Relaxed crystal structures

BeSiSb2 (P-4m2), relaxed in r2SCAN+rVV10:
{"group": "P-4m2", "cell": {"a": 4.105, "c": 5.769}, "sites": [["Be", "1a", 0, 0, 0], ["Si", "1c", 0.5, 0.5, 0.5], ["Sb", "2g", 0, 0.5, 0.226]]}
